Relaxed surfaces of AlMn3Pt4 (I4/mmm)

Miller indices refer to the conventional cell with roughly a = 5.7 Å, c = 7.3 Å. A slab's termination, or an adsorbate's site, needn't be the most stable one. Unless it was free, the lattice is the bulk crystal's, which may come from another functional.

A (001) slab with H added as an adsorbate (2 Al, 1 H, 6 Mn and 8 Pt atoms), relaxed in RPBE with the first 10 atoms held:
17
Lattice="5.7378 0 0 0 5.8041 0 0 0 21.5412" pbc="T T F"
Pt 1.403 1.343 6.098
Pt 4.335 1.343 6.098
Mn 0 2.921 7.636
Mn 2.869 0.035 7.721
Mn 2.869 2.848 7.666
Al 0 0.143 7.827
Pt 1.422 4.39 9.365
Pt 4.316 4.39 9.365
Pt 1.447 1.488 9.677
Pt 4.291 1.488 9.677
Al 2.869 3.05 11.223
Mn 0 2.93 11.292
Mn 0 5.759 11.347
Mn 2.869 0.016 11.399
Pt 1.425 4.254 12.989
Pt 4.313 4.254 12.989
H 2.869 4.282 14.002

A (001) slab (2 Al, 6 Mn and 8 Pt atoms), relaxed in RPBE with the first 10 atoms held:
16
Lattice="5.7378 0 0 0 5.8041 0 0 0 21.5412" pbc="T T F"
Pt 1.403 1.343 6.098
Pt 4.335 1.343 6.098
Mn 0 2.921 7.636
Mn 2.869 0.035 7.721
Mn 2.869 2.848 7.666
Al 0 0.143 7.827
Pt 1.422 4.39 9.365
Pt 4.316 4.39 9.365
Pt 1.447 1.488 9.677
Pt 4.291 1.488 9.677
Al 2.869 3.044 11.216
Mn 0 2.935 11.319
Mn 2.869 0.019 11.403
Mn 0 5.749 11.373
Pt 1.467 4.244 12.942
Pt 4.271 4.244 12.943
